Relaxed structures: Cu3Sn with Zn on 12 of 30 Cu sites

The cell and atoms relaxed within their starting symmetry. The learned potential PET-MAD chose the sites of any additives.

The crystal (Cu18Sn10Zn12), relaxed in r2SCAN:
{"group": "Pm", "cell": {"a": 5.222, "b": 4.212, "c": 29.067, "beta": 95.07}, "sites": [["Cu", "1a", 0.0009, 0, 0.0531], ["Cu", "1a", 0.0894, 0, 0.7657], ["Cu", "1a", 0.3433, 0, 0.6621], ["Cu", "1a", 0.3611, 0, 0.1627], ["Cu", "1a", 0.4304, 0, 0.3591], ["Cu", "1a", 0.5744, 0, 0.5628], ["Cu", "1a", 0.5997, 0, 0.7526], ["Cu", "1a", 0.7224, 0, 0.9714], ["Cu", "1a", 0.8322, 0, 0.141], ["Cu", "1b", 0.0141, 0.5, 0.4373], ["Cu", "1b", 0.0695, 0.5, 0.6398], ["Cu", "1b", 0.1736, 0.5, 0.847], ["Cu", "1b", 0.2473, 0.5, 0.0302], ["Cu", "1b", 0.3113, 0.5, 0.2272], ["Cu", "1b", 0.6628, 0.5, 0.8538], ["Cu", "1b", 0.685, 0.5, 0.3376], ["Cu", "1b", 0.8432, 0.5, 0.2506], ["Cu", "1b", 0.9643, 0.5, 0.9467], ["Sn", "1a", 0.5095, 0, 0.0682], ["Sn", "1a", 0.5704, 0, 0.268], ["Sn", "1a", 0.776, 0, 0.4767], ["Sn", "1a", 0.8438, 0, 0.6765], ["Sn", "1a", 0.9352, 0, 0.8786], ["Sn", "1b", 0.0996, 0.5, 0.1223], ["Sn", "1b", 0.172, 0.5, 0.3229], ["Sn", "1b", 0.2989, 0.5, 0.5234], ["Sn", "1b", 0.3185, 0.5, 0.7306], ["Sn", "1b", 0.4536, 0.5, 0.9329], ["Zn", "1a", 0.0366, 0, 0.2221], ["Zn", "1a", 0.1037, 0, 0.5836], ["Zn", "1a", 0.2088, 0, 0.9762], ["Zn", "1a", 0.2724, 0, 0.4395], ["Zn", "1a", 0.4257, 0, 0.8317], ["Zn", "1a", 0.9157, 0, 0.3727], ["Zn", "1b", 0.522, 0.5, 0.4157], ["Zn", "1b", 0.5445, 0.5, 0.6281], ["Zn", "1b", 0.6388, 0.5, 0.1691], ["Zn", "1b", 0.7595, 0.5, 0.0237], ["Zn", "1b", 0.8295, 0.5, 0.5598], ["Zn", "1b", 0.8403, 0.5, 0.7768]]}
